Relaxed crystal structures

Ag2ZnSiSe3S (Cm), relaxed in HSE06+D3:
{"group": "Cm", "cell": {"a": 7.596, "b": 7.712, "c": 7.188, "beta": 121.67}, "sites": [["Ag", "4b", 0, 0.2316, 0], ["Zn", "2a", 0.4919, 0, 0.4856], ["Si", "2a", 1.0003, 0, 0.4865], ["Se", "2a", 0.6498, 0, 0.2609], ["Se", "4b", 0.1052, 0.2355, 0.7077], ["S", "2a", 0.1275, 0, 0.2839]]}

Cu2CdSiSe3S (Cm), relaxed in HSE06+D3:
{"group": "Cm", "cell": {"a": 7.902, "b": 7.945, "c": 6.592, "beta": 126.28}, "sites": [["Cu", "4b", 0, 0.2364, 0], ["Cd", "2a", 0.4903, 0, 0.4798], ["Si", "2a", 1.0006, 0, 0.4819], ["Se", "2a", 0.6441, 0, 0.2189], ["Se", "4b", 0.1264, 0.2237, 0.7465], ["S", "2a", 0.0932, 0, 0.2366]]}

Cu2ZnSiSe3S (Cm), relaxed in HSE06+D3:
{"group": "Cm", "cell": {"a": 7.584, "b": 7.654, "c": 6.608, "beta": 124.66}, "sites": [["Cu", "4b", 0, 0.2355, 0], ["Zn", "2a", 0.4867, 0, 0.4808], ["Si", "2a", 0.9991, 0, 0.4831], ["Se", "2a", 0.6343, 0, 0.2322], ["Se", "4b", 0.1189, 0.2366, 0.7344], ["S", "2a", 0.1097, 0, 0.2485]]}

Ag2ZnSnSe3S (Cm), relaxed in HSE06+D3:
{"group": "Cm", "cell": {"a": 7.886, "b": 8.007, "c": 7.345, "beta": 122.45}, "sites": [["Ag", "4b", 0, 0.2337, 0], ["Zn", "2a", 0.4828, 0, 0.4817], ["Sn", "2a", 0.9942, 0, 0.4895], ["Se", "2a", 0.615, 0, 0.2452], ["Se", "4b", 0.1103, 0.2577, 0.7234], ["S", "2a", 0.1329, 0, 0.2655]]}
